Relaxed structures from a DFT study of Pt(CO)2 adsorbed on Si-terminated PtSi(011) (axes b < a < c)

They can include metastable forms and reference structures, such as a clean host or a free molecule. Learned potentials proposed many of the starting structures, and made any amorphous part.

A slab (C2O2Pt49Si48), relaxed in rev-vdW-DF2 with the first 48 atoms held:
101
Lattice="13.2958 0 0 -5.9615 11.8844 0 0 0 25" pbc="T T F"
Si 6.135 1.099 6
Si 12.101 1.52 6
Si 1.321 4.07 6
Si 7.286 4.491 6
Si -3.494 7.041 6
Si 2.472 7.462 6
Si 4.988 10.012 6
Si -2.342 10.433 6
Pt 3.877 0.831 6.859
Pt 8.06 2.352 6.859
Pt -0.938 3.802 6.859
Pt 3.245 5.323 6.859
Pt 7.544 6.773 6.859
Pt -1.569 8.294 6.859
Pt 2.729 9.744 6.859
Pt 6.912 11.265 6.859
Pt 10.164 0.376 7.21
Pt 1.167 1.826 7.21
Pt 5.35 3.347 7.21
Pt 9.648 4.797 7.21
Pt 0.535 6.318 7.21
Pt 4.834 7.768 7.21
Pt -4.279 9.289 7.21
Pt 0.019 10.739 7.21
Si 7.906 0.108 8.069
Si 10.422 2.658 8.069
Si 3.091 3.079 8.069
Si 5.607 5.629 8.069
Si -1.723 6.051 8.069
Si 0.793 8.601 8.069
Si 6.758 9.022 8.069
Si -4.021 11.572 8.069
Si 4.608 0.151 9.099
Si 7.124 2.701 9.099
Si -0.206 3.122 9.099
Si 2.31 5.672 9.099
Si 8.275 6.093 9.099
Si -2.505 8.643 9.099
Si 3.461 9.065 9.099
Si 5.977 11.615 9.099
Pt 0.567 0.984 9.958
Pt 4.866 2.433 9.958
Pt 9.049 3.955 9.958
Pt 0.051 5.405 9.958
Pt 4.234 6.926 9.958
Pt 8.533 8.376 9.958
Pt -0.58 9.897 9.958
Pt 3.719 11.347 9.958
Pt 6.944 0.455 10.245
Pt 11.174 1.965 10.278
Pt 2.139 3.447 10.265
Pt 6.356 4.946 10.265
Pt -2.679 6.412 10.283
Pt 1.546 7.906 10.257
Pt 5.806 9.386 10.261
Pt -3.265 10.886 10.267
Si 2.842 1.303 11.12
Si 8.923 1.651 11.082
Si -1.949 4.274 11.109
Si 4.124 4.616 11.125
Si 6.508 7.249 11.127
Si -0.685 7.588 11.126
Si 1.701 10.198 11.119
Si 7.802 10.548 11.12
Si -0.393 1.228 12.277
Si 5.509 1.672 12.282
Si 8.016 4.238 12.271
Si 0.737 4.651 12.291
Si 3.243 7.196 12.295
Si 9.2 7.594 12.295
Si -1.579 10.135 12.294
Si 4.41 10.567 12.286
Pt 10.596 1.002 13.036
Pt 1.559 2.453 13.048
Pt 0.929 6.962 13.046
Pt -3.898 9.902 13.048
Pt 0.382 11.36 13.044
Pt 5.697 3.983 13.054
Pt 10.015 5.399 13.088
Pt 5.213 8.394 13.064
Pt 3.579 0.437 13.202
Pt 7.801 1.94 13.159
Pt -1.195 3.42 13.194
Pt 3.022 4.901 13.209
Pt 7.237 6.393 13.215
Pt -1.797 7.84 13.206
Pt 6.716 10.824 13.205
Pt 2.435 9.378 13.251
Si 9.782 3.142 13.997
Si 2.666 11.69 14.004
Si 1.313 0.187 14.177
Si 3.811 2.736 14.172
Si -0.97 5.71 14.172
Si 4.955 6.146 14.184
Si 7.499 8.674 14.182
Si 0.137 9.093 14.181
Pt 9.364 1.423 15.752
C 9.897 2.874 16.883
C 3.069 11.788 16.864
O 10.196 3.716 17.604
O 2.876 10.906 17.574

A slab (C2O2Pt49Si48), relaxed in rev-vdW-DF2 with the first 48 atoms held:
101
Lattice="13.2958 0 0 -5.9615 11.8844 0 0 0 25" pbc="T T F"
Si 6.135 1.099 6
Si 12.101 1.52 6
Si 1.321 4.07 6
Si 7.286 4.491 6
Si -3.494 7.041 6
Si 2.472 7.462 6
Si 4.988 10.012 6
Si -2.342 10.433 6
Pt 3.877 0.831 6.859
Pt 8.06 2.352 6.859
Pt -0.938 3.802 6.859
Pt 3.245 5.323 6.859
Pt 7.544 6.773 6.859
Pt -1.569 8.294 6.859
Pt 2.729 9.744 6.859
Pt 6.912 11.265 6.859
Pt 10.164 0.376 7.21
Pt 1.167 1.826 7.21
Pt 5.35 3.347 7.21
Pt 9.648 4.797 7.21
Pt 0.535 6.318 7.21
Pt 4.834 7.768 7.21
Pt -4.279 9.289 7.21
Pt 0.019 10.739 7.21
Si 7.906 0.108 8.069
Si 10.422 2.658 8.069
Si 3.091 3.079 8.069
Si 5.607 5.629 8.069
Si -1.723 6.051 8.069
Si 0.793 8.601 8.069
Si 6.758 9.022 8.069
Si -4.021 11.572 8.069
Si 4.608 0.151 9.099
Si 7.124 2.701 9.099
Si -0.206 3.122 9.099
Si 2.31 5.672 9.099
Si 8.275 6.093 9.099
Si -2.505 8.643 9.099
Si 3.461 9.065 9.099
Si 5.977 11.615 9.099
Pt 0.567 0.984 9.958
Pt 4.866 2.433 9.958
Pt 9.049 3.955 9.958
Pt 0.051 5.405 9.958
Pt 4.234 6.926 9.958
Pt 8.533 8.376 9.958
Pt -0.58 9.897 9.958
Pt 3.719 11.347 9.958
Pt -2.678 6.399 10.244
Pt 6.946 0.473 10.274
Pt 11.175 1.965 10.259
Pt 2.137 3.447 10.267
Pt 6.363 4.941 10.267
Pt 1.537 7.9 10.286
Pt 5.808 9.388 10.267
Pt -3.268 10.89 10.264
Si 2.843 1.306 11.128
Si 8.944 1.64 11.123
Si -1.956 4.255 11.107
Si 4.134 4.607 11.122
Si 6.514 7.243 11.122
Si -0.71 7.605 11.079
Si 1.709 10.22 11.105
Si 7.799 10.554 11.123
Si -0.41 1.23 12.291
Si 5.531 1.652 12.292
Si 8.035 4.183 12.288
Si 0.741 4.626 12.296
Si 3.255 7.17 12.282
Si 9.193 7.601 12.282
Si -1.588 10.154 12.286
Si 4.414 10.588 12.282
Pt 10.564 1.008 13.04
Pt 5.724 3.959 13.048
Pt 10.027 5.388 13.019
Pt 0.94 6.954 13.029
Pt 5.223 8.383 13.043
Pt -3.914 9.916 13.047
Pt 1.554 2.442 13.063
Pt -1.81 7.858 13.146
Pt 0.395 11.342 13.078
Pt 3.581 0.439 13.209
Pt 7.832 1.887 13.202
Pt -1.224 3.404 13.22
Pt 3.04 4.88 13.206
Pt 7.254 6.373 13.203
Pt 2.475 9.373 13.177
Pt 6.697 10.827 13.207
Si -1.04 5.658 14.109
Si 0.208 9.147 14.111
Si 1.307 0.177 14.188
Si 3.824 2.729 14.183
Si 9.765 3.134 14.155
Si 4.976 6.126 14.173
Si 7.491 8.669 14.166
Si 2.713 11.65 14.183
Pt -0.363 7.378 15.629
C 1.262 6.861 16.535
C -1.963 7.889 16.561
O 2.217 6.544 17.092
O -2.906 8.194 17.144

A slab (C2O2Pt49Si48), relaxed in rev-vdW-DF2 with the first 48 atoms held:
101
Lattice="13.2958 0 0 -5.9615 11.8844 0 0 0 25" pbc="T T F"
Si 6.135 1.099 6
Si 12.101 1.52 6
Si 1.321 4.07 6
Si 7.286 4.491 6
Si -3.494 7.041 6
Si 2.472 7.462 6
Si 4.988 10.012 6
Si -2.342 10.433 6
Pt 3.877 0.831 6.859
Pt 8.06 2.352 6.859
Pt -0.938 3.802 6.859
Pt 3.245 5.323 6.859
Pt 7.544 6.773 6.859
Pt -1.569 8.294 6.859
Pt 2.729 9.744 6.859
Pt 6.912 11.265 6.859
Pt 10.164 0.376 7.21
Pt 1.167 1.826 7.21
Pt 5.35 3.347 7.21
Pt 9.648 4.797 7.21
Pt 0.535 6.318 7.21
Pt 4.834 7.768 7.21
Pt -4.279 9.289 7.21
Pt 0.019 10.739 7.21
Si 7.906 0.108 8.069
Si 10.422 2.658 8.069
Si 3.091 3.079 8.069
Si 5.607 5.629 8.069
Si -1.723 6.051 8.069
Si 0.793 8.601 8.069
Si 6.758 9.022 8.069
Si -4.021 11.572 8.069
Si 4.608 0.151 9.099
Si 7.124 2.701 9.099
Si -0.206 3.122 9.099
Si 2.31 5.672 9.099
Si 8.275 6.093 9.099
Si -2.505 8.643 9.099
Si 3.461 9.065 9.099
Si 5.977 11.615 9.099
Pt 0.567 0.984 9.958
Pt 4.866 2.433 9.958
Pt 9.049 3.955 9.958
Pt 0.051 5.405 9.958
Pt 4.234 6.926 9.958
Pt 8.533 8.376 9.958
Pt -0.58 9.897 9.958
Pt 3.719 11.347 9.958
Pt 11.163 1.955 10.245
Pt 6.948 0.47 10.257
Pt 2.144 3.442 10.265
Pt 6.36 4.941 10.261
Pt -2.68 6.412 10.278
Pt 1.544 7.908 10.283
Pt 5.807 9.391 10.267
Pt -3.266 10.886 10.265
Si 2.85 1.3 11.125
Si 8.926 1.637 11.119
Si -1.952 4.259 11.082
Si 4.135 4.611 11.127
Si 6.504 7.246 11.12
Si -0.694 7.602 11.109
Si 1.702 10.218 11.126
Si 7.798 10.552 11.12
Si -0.402 1.217 12.282
Si 5.552 1.668 12.295
Si 8.042 4.223 12.286
Si 0.768 4.609 12.271
Si 3.236 7.172 12.295
Si 9.182 7.628 12.277
Si -1.561 10.172 12.291
Si 4.379 10.561 12.294
Pt 10.557 0.979 13.045
Pt 10.014 5.463 13.037
Pt 5.211 8.384 13.048
Pt -3.895 9.921 13.048
Pt 0.419 11.38 13.046
Pt 1.58 2.422 13.054
Pt 5.739 3.967 13.064
Pt 0.909 6.916 13.088
Pt 3.6 0.442 13.209
Pt -1.19 3.386 13.159
Pt 3.043 4.879 13.215
Pt 7.237 6.399 13.205
Pt -1.795 7.893 13.193
Pt 2.426 9.337 13.206
Pt 6.694 10.823 13.203
Pt 7.864 1.925 13.251
Si 9.827 3.168 14.005
Si -1.004 5.696 13.997
Si 1.31 0.176 14.172
Si 3.846 2.728 14.184
Si 4.965 6.136 14.182
Si 7.487 8.685 14.177
Si 0.151 9.12 14.171
Si 2.679 11.627 14.181
Pt 10.945 4.55 15.752
C 9.74 3.569 16.867
C -1.289 5.677 16.88
O 9.042 3.001 17.579
O -0.668 6.322 17.599

A slab (C2O2Pt49Si48), relaxed in rev-vdW-DF2 with the first 48 atoms held:
101
Lattice="13.2958 0 0 -5.9615 11.8844 0 0 0 25" pbc="T T F"
Si 6.135 1.099 6
Si 12.101 1.52 6
Si 1.321 4.07 6
Si 7.286 4.491 6
Si -3.494 7.041 6
Si 2.472 7.462 6
Si 4.988 10.012 6
Si -2.342 10.433 6
Pt 3.877 0.831 6.859
Pt 8.06 2.352 6.859
Pt -0.938 3.802 6.859
Pt 3.245 5.323 6.859
Pt 7.544 6.773 6.859
Pt -1.569 8.294 6.859
Pt 2.729 9.744 6.859
Pt 6.912 11.265 6.859
Pt 10.164 0.376 7.21
Pt 1.167 1.826 7.21
Pt 5.35 3.347 7.21
Pt 9.648 4.797 7.21
Pt 0.535 6.318 7.21
Pt 4.834 7.768 7.21
Pt -4.279 9.289 7.21
Pt 0.019 10.739 7.21
Si 7.906 0.108 8.069
Si 10.422 2.658 8.069
Si 3.091 3.079 8.069
Si 5.607 5.629 8.069
Si -1.723 6.051 8.069
Si 0.793 8.601 8.069
Si 6.758 9.022 8.069
Si -4.021 11.572 8.069
Si 4.608 0.151 9.099
Si 7.124 2.701 9.099
Si -0.206 3.122 9.099
Si 2.31 5.672 9.099
Si 8.275 6.093 9.099
Si -2.505 8.643 9.099
Si 3.461 9.065 9.099
Si 5.977 11.615 9.099
Pt 0.567 0.984 9.958
Pt 4.866 2.433 9.958
Pt 9.049 3.955 9.958
Pt 0.051 5.405 9.958
Pt 4.234 6.926 9.958
Pt 8.533 8.376 9.958
Pt -0.58 9.897 9.958
Pt 3.719 11.347 9.958
Pt 6.944 0.478 10.276
Pt 11.169 1.96 10.306
Pt 2.142 3.443 10.273
Pt 6.363 4.941 10.262
Pt -2.672 6.414 10.261
Pt 1.545 7.908 10.257
Pt 5.809 9.382 10.262
Pt -3.267 10.886 10.269
Si 2.853 1.299 11.124
Si 8.921 1.672 11.106
Si -1.971 4.274 11.131
Si 4.135 4.609 11.122
Si 6.516 7.241 11.123
Si -0.685 7.584 11.12
Si 1.685 10.213 11.09
Si 7.796 10.555 11.141
Si 4.419 10.554 12.244
Si -0.403 1.239 12.276
Si 5.559 1.644 12.287
Si 8.057 4.211 12.29
Si 0.734 4.619 12.295
Si 3.251 7.162 12.277
Si 9.208 7.604 12.294
Si -1.553 10.142 12.295
Pt 10.591 1.018 13.036
Pt 1.57 2.43 13.048
Pt 5.733 3.961 13.045
Pt 10.038 5.417 13.042
Pt 0.926 6.93 13.031
Pt 5.215 8.376 13.057
Pt -3.886 9.913 13.055
Pt 0.416 11.334 13.133
Pt 3.622 0.432 13.201
Pt 7.847 1.922 13.201
Pt -1.216 3.426 13.212
Pt 3.035 4.874 13.205
Pt 7.252 6.385 13.206
Pt -1.781 7.85 13.203
Pt 2.435 9.348 13.155
Pt 6.691 10.817 13.239
Si 1.345 0.178 14.147
Si 2.694 11.642 14.064
Si 3.843 2.727 14.179
Si 9.778 3.178 14.193
Si -0.982 5.709 14.171
Si 4.971 6.119 14.165
Si 7.501 8.667 14.185
Si 0.16 9.069 14.162
Pt 4.563 11.766 15.524
C 12.012 0.898 16.311
O -0.605 1.611 16.9
C 3.836 10.667 16.875
O 3.372 10.006 17.692

A slab (C2O2Pt49Si48), relaxed in rev-vdW-DF2 with the first 48 atoms held:
101
Lattice="13.2958 0 0 -5.9615 11.8844 0 0 0 25" pbc="T T F"
Si 6.135 1.099 6
Si 12.101 1.52 6
Si 1.321 4.07 6
Si 7.286 4.491 6
Si -3.494 7.041 6
Si 2.472 7.462 6
Si 4.988 10.012 6
Si -2.342 10.433 6
Pt 3.877 0.831 6.859
Pt 8.06 2.352 6.859
Pt -0.938 3.802 6.859
Pt 3.245 5.323 6.859
Pt 7.544 6.773 6.859
Pt -1.569 8.294 6.859
Pt 2.729 9.744 6.859
Pt 6.912 11.265 6.859
Pt 10.164 0.376 7.21
Pt 1.167 1.826 7.21
Pt 5.35 3.347 7.21
Pt 9.648 4.797 7.21
Pt 0.535 6.318 7.21
Pt 4.834 7.768 7.21
Pt -4.279 9.289 7.21
Pt 0.019 10.739 7.21
Si 7.906 0.108 8.069
Si 10.422 2.658 8.069
Si 3.091 3.079 8.069
Si 5.607 5.629 8.069
Si -1.723 6.051 8.069
Si 0.793 8.601 8.069
Si 6.758 9.022 8.069
Si -4.021 11.572 8.069
Si 4.608 0.151 9.099
Si 7.124 2.701 9.099
Si -0.206 3.122 9.099
Si 2.31 5.672 9.099
Si 8.275 6.093 9.099
Si -2.505 8.643 9.099
Si 3.461 9.065 9.099
Si 5.977 11.615 9.099
Pt 0.567 0.984 9.958
Pt 4.866 2.433 9.958
Pt 9.049 3.955 9.958
Pt 0.051 5.405 9.958
Pt 4.234 6.926 9.958
Pt 8.533 8.376 9.958
Pt -0.58 9.897 9.958
Pt 3.719 11.347 9.958
Pt 5.803 9.37 10.244
Pt 6.955 0.475 10.267
Pt 11.175 1.976 10.264
Pt 2.132 3.445 10.274
Pt 6.36 4.936 10.259
Pt -2.678 6.418 10.267
Pt 1.549 7.913 10.267
Pt -3.278 10.871 10.285
Si 2.856 1.307 11.105
Si 8.946 1.64 11.123
Si -1.971 4.277 11.128
Si 4.129 4.612 11.123
Si 6.525 7.226 11.108
Si -0.681 7.578 11.122
Si 1.7 10.214 11.122
Si 7.771 10.577 11.079
Si -0.44 1.241 12.286
Si 5.561 1.675 12.282
Si 8.072 4.201 12.291
Si 0.717 4.624 12.292
Si 3.222 7.154 12.288
Si 9.223 7.598 12.296
Si -1.559 10.141 12.282
Si 4.379 10.572 12.283
Pt 10.53 1.003 13.047
Pt 5.749 3.98 13.04
Pt 0.91 6.931 13.048
Pt 5.213 8.359 13.019
Pt -3.875 9.925 13.028
Pt 0.409 11.354 13.043
Pt 1.543 2.43 13.078
Pt 10.036 5.413 13.063
Pt 6.673 10.83 13.147
Pt 3.622 0.46 13.177
Pt 7.844 1.914 13.207
Pt -1.233 3.41 13.209
Pt 3.018 4.858 13.202
Pt 7.258 6.375 13.22
Pt -1.774 7.851 13.206
Pt 2.44 9.344 13.203
Si 1.354 0.235 14.113
Si 7.443 8.629 14.109
Si 3.86 2.736 14.182
Si 9.789 3.148 14.188
Si -0.99 5.701 14.183
Si 4.951 6.105 14.155
Si 0.161 9.098 14.173
Si 2.677 11.64 14.165
Pt -5.176 10.349 15.629
C -3.547 9.843 16.535
C 6.518 10.847 16.564
O -2.589 9.536 17.091
O 5.573 11.143 17.15
